Relaxed structures: amorphous SiO2/HfO2 with an oxide layer of 75% Ac and 25% Ti

Each slab has the added oxide between SiO2 below and HfO2 above. Learned potentials melted, quenched and relaxed it. DFT then relaxed only its middle, for up to 12 steps.

A slab (Ac6Hf24O109Si24Ti2), relaxed in r2SCAN:
165
Lattice="10.5 0 0 0 10.5 0 0 0 30" pbc="T T F"
O 0.204 5.249 5.41
O 2.096 7.242 5.543
O 9.776 2.42 5.665
O 7.37 8.236 5.748
O 7.091 1.838 5.811
O 10 7.893 5.766
O 4.869 7.239 5.879
O 8.949 10.359 5.874
Si 0.604 6.722 6.031
Si 10.411 3.842 6.247
Si 8.625 1.405 6.297
Si 8.78 8.806 6.347
O 4.255 3.054 6.415
Si 3.409 7.758 6.388
O 3.461 9.398 6.412
Si 6.324 7.329 6.601
Si 5.748 2.313 6.698
O 1.421 3.504 6.83
O 7.015 5.874 6.79
O 5.224 0.851 7.219
O 9.135 4.276 7.16
Si 2.862 2.906 7.337
Si 3.783 0.12 7.444
O 2.651 1.291 7.406
O 6.499 3.457 7.57
Si 7.624 4.631 7.614
O 0.657 6.54 7.648
O 8.755 1.414 7.94
O 3.221 7.095 7.866
O 8.639 8.682 7.995
O 6.136 8.044 8.065
Si 1.826 6.92 8.689
O 3.176 3.6 8.795
O 3.758 9.966 8.905
Si 7.291 8.768 8.955
O 7.843 4.937 9.178
O 1.531 8.481 9.171
O 7.026 10.352 9.202
Si 8.299 0.847 9.368
O 1.8 5.928 9.929
Si 2.807 9.148 9.897
O 9.565 0.173 10.107
O 7.698 2.065 10.207
Si 3.7 3.467 10.341
O 5.15 2.766 10.549
O 7.436 8.319 10.503
O 3.464 7.816 10.659
Si 7.825 5.17 10.797
O 2.57 10.266 11.047
O 2.603 2.533 11.085
O 3.828 4.955 11.065
Si 2.858 6.285 11.106
O 6.52 6.123 11.161
Si 6.606 2.555 11.262
O 9.222 5.651 11.359
Si 10.036 10.374 11.651
O 7.244 3.941 11.762
Si 6.818 7.587 11.83
Si 2.208 1.178 11.871
O 0.149 8.928 11.904
O 0.61 1.076 12.044
O 8.71 0.119 12.549
O 2.258 6.544 12.545
O 5.389 7.929 12.541
O 6.51 1.605 12.571
Ac 10.157 6.919 13.132
O 7.792 7.377 13.089
O 3.067 0.99 13.219
Ac 3.235 8.895 13.194
Si 7.686 0.905 13.502
Ac 5.349 5.819 13.94
O 6.881 10.214 14.299
O 8.441 1.896 14.505
O 1.189 8.808 14.603
O 3.579 4.225 14.781
O 3.61 7.173 14.815
O 0.559 4.567 15.034
O 1.315 0.913 15.522
Ac 3.564 1.849 15.505
Ti 2.142 4.823 15.746
O 4.74 9.502 15.747
Si 6.125 10.386 15.72
Si 1.128 9.835 15.808
O 8.71 7.148 15.94
O 5.815 1.414 16.026
Ac 9.94 2.535 16.148
O 5.494 6.503 16.373
O 10.155 9.841 16.523
Hf 3.984 7.74 16.633
Ti 8.758 8.718 16.637
O 7.181 9.752 16.813
O 2.237 6.343 16.852
O 2.124 3.38 16.964
O 2.258 9.411 16.969
O 8.257 3.77 17.633
Ac 7.264 6.07 17.887
O 8.567 8.333 18.434
O 8.442 1.014 18.619
O 3.125 1.199 18.586
O 5.794 4.204 18.632
O 5.844 8.317 18.602
O 0.633 1.2 18.709
O 0.474 4.579 18.672
O 5.889 1.011 18.775
Hf 1.704 6.32 18.793
O 3.352 7.549 18.834
O 0.696 8.135 18.821
Hf 7.169 2.668 18.884
Hf 1.863 10.001 18.922
Hf 1.991 2.928 19.046
Hf 7.157 9.884 19.016
O 2.994 4.854 19.333
O 8.712 6.245 20.051
Hf 4.489 1.051 20.213
Hf 9.759 1.082 20.223
Hf 4.707 8.13 20.202
Hf 9.757 8.064 20.223
O 8.622 2.937 20.311
Hf 4.705 4.416 20.27
Hf 9.818 4.59 20.303
O 3.375 9.785 20.255
O 3.422 2.754 20.509
O 8.611 9.79 20.493
O 5.952 2.745 20.734
O 0.67 2.844 20.706
O 0.714 6.317 20.722
O 5.544 6.29 20.65
O 5.907 9.814 20.728
O 0.635 9.915 20.662
O 4.734 1.063 22.374
O 9.985 1.064 22.373
O 4.734 4.563 22.376
O 9.985 4.562 22.37
O 4.734 8.062 22.372
O 9.983 8.069 22.372
O 2.013 1.067 22.567
O 7.263 1.061 22.573
O 2.013 4.566 22.569
O 7.261 4.56 22.569
O 2.012 8.068 22.564
O 7.262 8.064 22.571
Hf 0.899 2.816 22.855
Hf 6.147 2.81 22.859
Hf 0.898 6.318 22.853
Hf 6.148 6.312 22.858
Hf 0.895 9.818 22.853
Hf 6.148 9.813 22.858
Hf 3.482 1.064 23.959
Hf 8.735 1.062 23.961
Hf 3.484 4.565 23.96
Hf 8.735 4.561 23.956
Hf 3.482 8.066 23.956
Hf 8.735 8.065 23.959
O 4.779 2.813 24.332
O 10.03 2.816 24.329
O 4.78 6.317 24.332
O 10.031 6.317 24.326
O 4.773 9.813 24.326
O 10.026 9.818 24.328
O 2.337 2.817 24.384
O 7.588 2.813 24.386
O 2.338 6.318 24.38
O 7.59 6.312 24.381
O 2.331 9.817 24.383
O 7.583 9.813 24.391

A slab (Ac6Hf24O109Si24Ti2), relaxed in r2SCAN:
165
Lattice="10.5 0 0 0 10.5 0 0 0 30" pbc="T T F"
O 5.003 0.852 5.441
O 7.592 0.254 5.451
O 8.409 8.034 5.456
O 2.281 0.068 5.727
O 10.147 10.115 5.677
O 7.334 5.437 5.828
O 4.732 4.597 5.891
O 6.743 2.852 5.996
Si 8.635 9.6 5.978
Si 6.46 1.243 6.111
Si 3.574 0.929 6.239
O 3.147 2.494 6.194
O 2.041 4.934 6.164
O 9.927 5.965 6.261
Si 8.407 6.592 6.286
Si 6.264 4.363 6.446
Si 3.355 4.049 6.579
Si 0.918 10.482 6.625
Si 0.693 5.272 7.032
O 0.814 1.424 7.348
O 8.428 9.501 7.587
O 3.861 0.274 7.715
O 6.341 0.931 7.703
O 0.218 3.897 7.697
O 7.872 6.981 7.778
O 0.94 9.397 7.829
O 5.873 8.886 7.894
O 6.105 4.55 8.078
O 3.555 4.084 8.205
O 1.153 6.205 8.26
Si 7.405 8.448 8.283
Si 0.314 2.493 8.438
Si 5.293 10.36 8.356
O 9.287 2.164 8.831
Si 4.897 4.13 9.118
Si 0.632 9.346 9.407
O 10.333 7.967 9.616
Si 0.429 6.471 9.714
O 1.316 2.388 9.767
O 6.988 7.95 9.807
O 5.171 2.812 9.941
O 4.971 5.561 9.894
O 10.12 10.486 9.889
O 9.632 5.513 10.034
O 5.132 10.395 9.974
Si 8.976 1.099 10.051
O 7.521 0.446 10.152
O 1.967 9.409 10.347
Si 5.983 6.753 10.463
O 7.185 5.873 11.139
O 1.281 6.435 11.121
Si 6.263 0.093 11.156
Si 1.738 2.197 11.338
Si 8.744 5.815 11.375
O 9.141 1.805 11.494
Si 4.898 2.707 11.515
O 4.979 7.439 11.467
O 3.318 2.391 11.717
O 1.385 0.757 12.048
O 5.731 1.439 12.046
Si 2.017 9.721 11.96
O 0.966 3.312 12.21
O 9.445 7.035 12.22
O 5.299 4.055 12.277
O 6.542 9.568 12.307
O 8.864 4.602 12.469
Si 0.59 7.035 12.513
Ti 9.73 3.03 12.645
O 1.061 8.595 12.677
O 3.393 9.797 12.793
Ac 5.164 8.114 13.567
Si 5.359 4.795 13.728
O 0.775 6.172 13.858
O 4.02 5.587 14.088
O 6.564 5.823 14.096
O 9.529 2.817 14.384
Ac 3.955 1.142 14.469
O 5.549 3.419 14.651
Ac 8.883 5.414 15.026
O 2.369 2.726 15.221
O 5.964 9.853 15.396
Ac 2.26 5.225 15.702
O 2.215 10.29 15.744
Ac 0.431 1.643 15.971
Si 5.898 3.427 16.258
O 3.592 7.504 16.313
O 5.859 1.82 16.529
O 7.183 4.302 16.619
O 8.207 7.171 16.639
Ti 6.811 0.191 16.698
O 0.677 7.251 16.696
O 8.656 0.32 16.836
O 10.259 4.141 16.861
O 4.592 4.183 16.927
Hf 2.128 8.714 16.883
Ac 5.798 6.692 17.228
Hf 9.644 7.524 18.017
O 0.454 9.389 18.203
O 5.983 10.014 18.223
O 0.239 1.948 18.473
O 2.658 5.316 18.494
Hf 9.486 3.766 18.626
O 3.049 9.343 18.632
O 2.94 2.026 18.699
O 8.235 2.111 18.747
O 8.483 9.01 18.836
Hf 9.469 0.311 18.893
Hf 4.057 3.875 18.926
O 8.756 5.707 18.861
Hf 4.325 0.464 19.21
O 5.359 2.29 19.259
O 5.649 4.975 19.337
O 6.101 7.441 19.478
O 0.515 7.259 19.693
O 0.451 3.985 20.023
Hf 1.641 9.052 20.137
Hf 1.526 2.076 20.153
Hf 1.728 5.721 20.212
Hf 6.968 9.065 20.198
Hf 6.99 1.999 20.317
Hf 7.242 5.776 20.27
O 0.451 0.288 20.385
O 5.69 0.192 20.639
O 8.251 0.367 20.649
O 2.948 0.374 20.723
O 7.984 3.837 20.693
O 2.982 3.858 20.71
O 2.826 7.394 20.755
O 8.176 7.461 20.87
O 1.752 2.119 22.37
O 7 2.122 22.381
O 1.749 5.623 22.375
O 6.996 5.625 22.387
O 1.747 9.114 22.37
O 6.995 9.118 22.383
O 4.281 2.118 22.571
O 9.528 2.12 22.576
O 4.279 5.619 22.568
O 9.525 5.62 22.575
O 4.276 9.116 22.576
O 9.524 9.116 22.579
Hf 3.167 0.367 22.854
Hf 8.415 0.368 22.865
Hf 3.165 3.868 22.853
Hf 8.413 3.869 22.868
Hf 3.162 7.366 22.856
Hf 8.409 7.368 22.87
Hf 0.505 2.116 23.959
Hf 5.75 2.117 23.965
Hf 0.5 5.617 23.961
Hf 5.745 5.617 23.968
Hf 0.504 9.114 23.96
Hf 5.749 9.116 23.968
O 1.798 0.365 24.324
O 7.045 0.37 24.336
O 1.798 3.864 24.327
O 7.045 3.865 24.342
O 1.798 7.37 24.334
O 7.045 7.372 24.348
O 4.603 0.369 24.387
O 9.858 0.368 24.388
O 4.602 3.87 24.385
O 9.857 3.87 24.39
O 4.602 7.364 24.387
O 9.856 7.365 24.392

A slab (Ac6Hf24O109Si24Ti2), relaxed in r2SCAN:
165
Lattice="10.5 0 0 0 10.5 0 0 0 30" pbc="T T F"
O 1.678 7.81 5.286
O 2.26 10.498 5.518
O 1.025 2.388 5.728
O 1.518 5.007 5.783
O 9.948 6.637 5.751
O 4.038 8.484 5.938
Si 2.509 8.99 6.044
O 7.526 5.428 6.057
Si 1.042 6.544 6.067
Si 2.102 1.363 6.394
O 3.497 2.172 6.383
O 5.216 6.1 6.418
O 5.687 0.768 6.543
O 5.747 3.474 6.458
Si 0.705 3.779 6.503
O 9.637 4.157 6.476
Si 9.001 5.64 6.605
Si 6.244 4.941 6.904
Si 4.938 7.596 6.946
Si 4.978 2.168 6.998
O 6.199 8.6 7.218
O 2.074 9.091 7.596
O 1.365 6.654 7.666
Si 6.011 10.142 7.685
O 1.629 1.094 7.942
O 0.963 3.523 8.105
O 8.922 6.267 8.097
O 4.189 7.248 8.314
O 7.383 0.137 8.353
O 9.574 1.588 8.402
O 6.573 4.87 8.511
O 4.911 2.234 8.641
Si 1.471 7.997 8.592
Si 0.591 2.062 8.745
O 4.709 10.22 8.71
O 3.592 4.736 9.024
O 10.448 8.305 9.019
Si 8.236 1.189 9.221
O 7.438 2.551 9.405
Si 9.436 7.081 9.382
Si 3.564 6.318 9.476
Si 4.257 3.364 9.69
O 2.295 7.317 9.819
Si 6.97 4.027 9.88
O 8.133 7.705 10.121
Si 4.312 10.222 10.287
O 0.779 1.924 10.351
O 2.759 0.12 10.492
O 10.288 6.258 10.494
O 3.154 2.724 10.643
O 5.518 3.806 10.629
O 8.698 0.636 10.659
O 8.005 4.572 10.944
O 4.33 6.257 10.897
O 4.678 8.812 10.994
O 5.188 0.829 11.1
Si 2.173 1.521 11.154
Si 7.806 7.749 11.694
Si 4.843 7.463 11.846
Si 0.071 6.678 12.041
Si 8.171 0.254 12.107
O 6.427 7.032 12.078
O 7.543 9.295 12.112
O 1.157 7.685 12.545
O 9.049 7.186 12.585
Si 5.438 1.151 12.672
O 1.996 1.438 12.718
O 7.095 1.367 12.664
Ac 9.06 3.346 12.786
O 0.283 5.207 12.76
O 9.355 0.447 13.183
O 4.273 7.283 13.318
O 4.771 2.414 13.356
O 5.094 10.312 13.529
Ac 5.24 4.755 13.793
O 2.719 4.621 13.948
O 7.723 4.678 14.158
Si 1.15 4.813 14.162
O 0.436 3.413 14.522
Ac 2.313 7.957 14.667
Ti 9.125 9.924 14.753
O 7.634 8.832 14.904
Ac 2.655 2.129 14.984
Ti 5.834 9.481 15.002
O 0.827 6.023 15.188
O 10.487 8.925 15.159
Ac 8.864 6.462 15.392
O 4.574 8.573 15.812
O 4.597 3.938 15.969
O 2.323 10.12 16.055
O 5.817 0.26 16.214
O 9.242 0.417 16.206
O 0.964 1.738 17.149
Hf 0.508 10.092 17.139
O 7.687 6.684 17.269
Hf 4.007 9.985 17.377
O 3.71 1.709 17.472
O 0.494 8.089 17.565
Hf 4.926 3.573 17.857
Ac 7.518 0.766 18.069
O 6.675 2.872 18.203
O 3.581 8.229 18.183
O 5.465 5.436 18.609
Hf 2.019 1.93 18.722
O 5.456 10.257 18.821
O 2.187 10.417 18.764
O 9.772 10.383 18.789
O 9.54 5.286 18.884
Hf 0.345 6.91 19.107
O 2.219 5.987 19.165
Hf 7.465 6.333 19.16
O 3.356 3.425 19.288
Hf 4.207 6.825 19.442
O 8.952 7.739 19.75
O 6.146 7.697 19.821
O 0.785 3.11 20.022
O 0.845 8.276 20.471
Hf 9.593 4.274 20.606
Hf 2.357 4.55 20.609
Hf 9.555 9.502 20.577
Hf 5.641 9.494 20.651
Hf 2.387 9.587 20.69
O 7.617 10.34 20.809
O 7.842 5.221 20.907
O 3.923 8.275 20.862
O 0.67 0.243 21.143
O 4.048 0.304 21.102
O 0.514 5.546 21.105
O 3.971 5.571 21.104
O 2.363 9.54 22.746
O 5.86 9.543 22.747
O 9.363 9.546 22.745
O 2.361 4.29 22.758
O 5.863 4.29 22.759
O 9.363 4.292 22.761
O 2.362 1.566 22.941
O 5.862 1.567 22.945
O 9.362 1.571 22.943
O 9.363 6.817 22.941
O 2.363 6.814 22.952
O 5.863 6.815 22.951
Hf 0.611 0.452 23.229
Hf 4.111 0.451 23.227
Hf 7.612 0.453 23.228
Hf 0.612 5.7 23.241
Hf 4.112 5.7 23.243
Hf 7.613 5.699 23.243
Hf 2.362 3.032 24.337
Hf 5.862 3.032 24.339
Hf 9.363 3.033 24.341
Hf 2.363 8.289 24.334
Hf 5.863 8.289 24.333
Hf 9.363 8.287 24.328
O 0.613 4.326 24.713
O 4.111 4.326 24.712
O 7.611 4.325 24.715
O 0.611 9.578 24.699
O 4.11 9.579 24.7
O 7.609 9.579 24.697
O 0.612 1.883 24.759
O 4.111 1.884 24.757
O 7.612 1.884 24.761
O 0.608 7.138 24.763
O 4.113 7.139 24.766
O 7.616 7.14 24.763

A slab (Ac6Hf24O109Si24Ti2), relaxed in r2SCAN:
165
Lattice="10.5 0 0 0 10.5 0 0 0 30" pbc="T T F"
O 0.426 2.668 5.329
O 5.72 2.302 5.394
O 3.056 2.138 5.451
O 8.345 2.953 5.481
O 6.562 4.777 5.959
Si 6.883 3.196 6.089
Si 4.426 1.811 6.242
Si 9.728 3.36 6.189
Si 1.737 2.535 6.285
O 10.031 4.957 6.314
O 4.343 6.039 6.284
O 3.531 8.483 6.362
O 1.696 6.511 6.463
O 4.562 0.267 6.618
Si 3.181 6.99 6.864
Si 5.746 5.693 7.008
O 1.871 3.975 7.053
Si 0.891 5.282 7.154
O 1.403 1.349 7.361
O 6.633 6.939 7.496
Si 4.098 9.515 7.485
O 4.299 2.592 7.665
O 6.863 2.815 7.684
O 9.836 2.84 7.744
O 9.449 0.381 8.218
Si 0.095 1.511 8.316
O 5.412 4.876 8.37
O 5.341 8.984 8.374
Si 5.512 3.273 8.484
O 3.284 7.019 8.498
O 7.892 8.933 8.546
O 2.936 9.624 8.636
O 0.522 5.616 8.693
Si 6.588 8.017 8.7
Si 8.662 10.095 9.348
Si 2.765 8.231 9.484
O 0.482 1.936 9.808
O 7.658 0.681 10.004
O 1.276 7.806 9.953
O 5.492 2.899 10.05
Si 0.668 6.295 10.139
O 6.348 7.198 10.109
O 9.729 9.631 10.49
O 9.722 6.398 10.834
O 3.665 8.392 10.789
O 2.734 2.948 10.864
Si 1.381 2.068 11.134
O 1.682 5.467 11.093
Si 7.789 0.998 11.587
Si 5.861 3.252 11.578
Si 6.217 6.561 11.601
O 1.36 0.525 11.664
O 5.897 4.922 11.748
Si 10.369 10.349 11.812
O 7.287 2.519 11.877
Si 2.234 4.171 11.92
O 9.377 1.146 12.075
O 0.899 3.173 12.295
Si 9.072 6.063 12.298
Si 4.019 8.627 12.33
O 7.624 6.883 12.355
O 7.219 10.274 12.38
O 8.778 4.556 12.576
O 5.223 7.485 12.557
O 4.535 10.14 12.589
O 4.959 2.437 12.704
O 3.233 4.601 13.044
O 10.365 9.361 13.043
O 2.798 8.326 13.318
Si 4.703 0.975 13.537
O 9.95 6.745 13.456
Hf 0.953 7.885 13.937
Ac 9.265 2.949 14.168
O 3.252 1.219 14.252
Ac 7.339 8.937 14.274
O 5.875 0.739 14.601
Ac 4.657 4.362 15.011
O 1.886 6.35 14.972
O 0.643 1.605 15.182
O 8.718 0.175 15.402
O 0.74 8.909 15.612
O 2.288 3.813 15.711
O 10.285 4.685 15.711
Ti 2.555 1.835 15.841
Ti 10.438 0.113 15.94
O 7.477 3.296 15.883
Si 1.32 5.12 15.9
O 5.37 8.659 16.001
O 7.864 7.147 16.204
O 4.251 2.39 16.407
Ac 3.024 8.207 16.671
Ac 6.401 1.477 16.938
O 2.127 0.445 16.988
O 5.439 5.639 16.963
Hf 6.337 7.515 17.299
O 1.609 5.811 17.363
Ac 8.598 4.935 17.589
O 10.083 0.409 17.705
O 4.412 7.264 18.554
O 7.082 9.001 18.647
O 0.093 3.563 18.721
O 6.595 3.753 18.727
O 2.953 9.268 18.789
O 0.007 8.8 18.875
Hf 1.366 10.453 18.981
O 3.402 4.254 19.072
Hf 5.197 5.305 19.148
O 7.042 6.423 19.061
Hf 8.803 10.077 19.139
O 7.707 1.243 19.188
Hf 1.404 5.058 19.22
O 10.107 6.054 19.564
O 1.981 1.599 19.878
O 5.044 1.613 19.898
O 10.145 0.634 20.239
O 1.994 6.694 20.288
Hf 3.547 8.057 20.345
Hf 6.793 2.612 20.362
Hf 3.545 2.718 20.436
Hf 10.447 2.579 20.461
Hf 0.165 7.692 20.492
Hf 6.7 7.889 20.47
O 5.115 6.589 20.777
O 8.657 8.786 20.838
O 8.668 3.478 20.894
O 1.683 9.18 20.937
O 5.218 9.165 20.921
O 1.567 3.871 20.972
O 5.241 3.958 20.96
O 3.438 2.649 22.586
O 6.946 2.647 22.59
O 10.436 2.649 22.589
O 3.437 7.901 22.579
O 6.941 7.896 22.581
O 10.435 7.9 22.579
O 3.435 5.173 22.783
O 6.938 5.173 22.782
O 10.434 5.174 22.781
O 3.44 10.427 22.775
O 6.939 10.424 22.771
O 10.435 10.427 22.773
Hf 1.683 4.059 23.072
Hf 5.186 4.061 23.073
Hf 8.686 4.056 23.076
Hf 1.685 9.313 23.059
Hf 5.188 9.31 23.063
Hf 8.687 9.306 23.059
Hf 3.439 1.396 24.168
Hf 6.939 1.389 24.169
Hf 10.436 1.392 24.169
Hf 3.434 6.649 24.166
Hf 6.937 6.646 24.168
Hf 10.434 6.648 24.165
O 1.688 2.686 24.543
O 5.186 2.687 24.543
O 1.683 7.94 24.532
O 5.183 7.941 24.538
O 8.686 7.939 24.537
O 1.686 0.245 24.588
O 5.191 0.245 24.591
O 8.685 0.24 24.589
O 8.687 2.684 24.551
O 1.683 5.499 24.596
O 5.186 5.501 24.595
O 8.684 5.497 24.599

A slab (Ac6Hf24O109Si24Ti2), relaxed in r2SCAN:
165
Lattice="10.5 0 0 0 10.5 0 0 0 30" pbc="T T F"
O 8.34 2.939 5.299
O 9.342 5.638 5.539
O 2.795 9.296 5.73
O 4.373 0.968 5.887
O 0.444 3.66 5.897
O 0.24 7.899 5.863
Si 9.357 4.074 5.985
O 2.63 5.498 6.004
O 7.881 7.636 6.26
O 5.598 9.187 6.31
O 5.832 3.13 6.428
Si 9.432 7.019 6.406
Si 4.148 9.952 6.435
O 2.979 3.093 6.504
Si 1.805 4.212 6.629
O 5.072 6.774 6.597
Si 1.552 8.604 6.602
Si 4.413 2.364 6.736
Si 7.42 2.819 6.708
Si 6.339 7.835 6.874
Si 3.541 6.37 7.052
O 8.438 3.956 7.383
O 2.469 7.542 7.467
O 0.802 9.751 7.466
O 7.462 1.465 7.641
O 9.897 6.681 7.947
O 3.784 10.035 8.027
O 1.189 4.68 8.086
O 4.423 2.023 8.324
O 3.766 5.393 8.327
O 6.7 7.83 8.451
Si 0.62 0.262 8.705
O 9.77 1.144 8.692
O 1.883 1.278 8.706
Si 3.447 0.871 8.889
Si 0.252 5.694 8.947
Si 8.202 1.289 9.095
O 7.348 5.612 9.544
O 7.965 2.767 9.72
O 0.859 6.894 9.832
Si 6.565 7.016 9.811
O 9.756 4.78 9.91
O 0.993 9.699 9.91
Si 4.096 5.471 9.955
O 7.781 10.49 9.958
Si 8.2 4.327 10.078
O 5.009 6.777 10.087
O 3.83 0.685 10.447
O 4.943 4.17 10.494
Si 0.607 8.3 10.627
O 2.912 5.746 11.006
O 9.539 8.574 10.978
O 6.986 7.902 11.083
Si 8.769 10.012 11.229
O 9.654 0.759 11.588
O 7.459 4.184 11.585
Si 5.835 3.694 11.779
Si 4.59 0.787 11.859
O 5.692 2.04 11.891
O 1.514 7.965 11.931
O 5.296 9.853 12.169
Si 2.245 6.517 12.299
Si 6.508 8.767 12.405
O 7.83 9.742 12.569
O 1.068 5.47 12.727
O 3.556 1.165 13.052
O 5.543 4.365 13.198
O 3.118 6.857 13.581
O 6.303 7.718 13.578
O 9.959 3.785 13.726
Ac 9.165 1.406 13.87
O 2.052 3.13 13.885
Si 0.947 4.367 13.939
Ac 7.974 5.405 13.875
O 0.988 0.63 14.006
Si 2.294 1.502 14.087
O 7.61 3.253 14.835
Ac 5.21 2.715 15.086
O 1.129 5.194 15.317
Ac 4.68 7.194 15.341
O 8.922 7.216 15.409
O 3.079 1.357 15.542
O 6.78 0.582 15.612
Ac 0.854 7.79 15.573
O 3.047 8.843 16.107
O 9.558 1.792 16.244
O 4.11 4.687 16.22
O 6.563 5.757 16.198
O 6.753 8.333 16.733
Hf 8.257 3.251 16.785
O 8.955 5.033 16.928
Ti 7.972 6.758 16.877
O 0.739 9.933 16.904
Hf 2.674 0.023 17.083
Ti 6.731 10.107 17.072
O 6.332 3.164 17.252
Ac 1.826 4.319 17.527
O 0.631 6.846 17.746
Hf 10.26 0.895 17.913
O 1.522 1.756 17.895
Hf 5.245 4.778 17.894
O 5.049 10.375 17.88
O 8.243 10.387 18.22
O 3.56 6.083 18.447
O 9.082 2.678 18.649
O 3.925 3.323 18.63
O 8.537 7.069 18.696
O 6.161 6.107 19.083
O 2.869 9.995 19.053
Hf 10.4 6.721 19.523
O 0.006 10.355 19.747
O 6.334 3.609 19.936
O 1.281 5.316 19.863
Hf 4.92 10.01 19.905
O 6.425 0.795 20.21
O 6.532 8.714 20.175
Hf 2.943 6.457 20.259
Hf 7.37 6.876 20.35
Hf 8.162 10.121 20.268
Hf 4.562 2.954 20.395
Hf 8.173 3.141 20.352
O 1.299 7.891 20.36
Hf 1.688 9.786 20.566
O 8.855 5.034 20.719
O 3.843 1.105 20.889
O 9.033 8.212 20.872
O 3.818 8.368 20.872
O 8.928 1.372 20.988
O 3.928 4.797 20.956
O 2.495 3.047 22.538
O 7.746 3.046 22.529
O 2.496 6.546 22.54
O 7.747 6.546 22.529
O 2.495 10.048 22.54
O 7.746 10.047 22.529
O 5.021 3.042 22.734
O 10.274 3.043 22.729
O 5.021 6.541 22.732
O 10.274 6.544 22.727
O 5.021 10.042 22.734
O 10.273 10.042 22.73
Hf 3.908 1.293 23.026
Hf 9.16 1.293 23.014
Hf 3.908 4.792 23.025
Hf 9.16 4.793 23.014
Hf 3.909 8.292 23.024
Hf 9.161 8.292 23.013
Hf 1.243 3.042 24.122
Hf 6.497 3.041 24.116
Hf 1.242 6.542 24.121
Hf 6.497 6.541 24.115
Hf 1.243 10.041 24.122
Hf 6.497 10.041 24.116
O 0.096 1.292 24.542
O 2.537 1.296 24.498
O 5.35 1.291 24.547
O 7.79 1.295 24.486
O 0.096 4.793 24.543
O 2.537 4.792 24.497
O 5.35 4.792 24.547
O 7.79 4.794 24.484
O 0.096 8.291 24.544
O 2.538 8.294 24.495
O 5.349 8.291 24.547
O 7.789 8.294 24.483
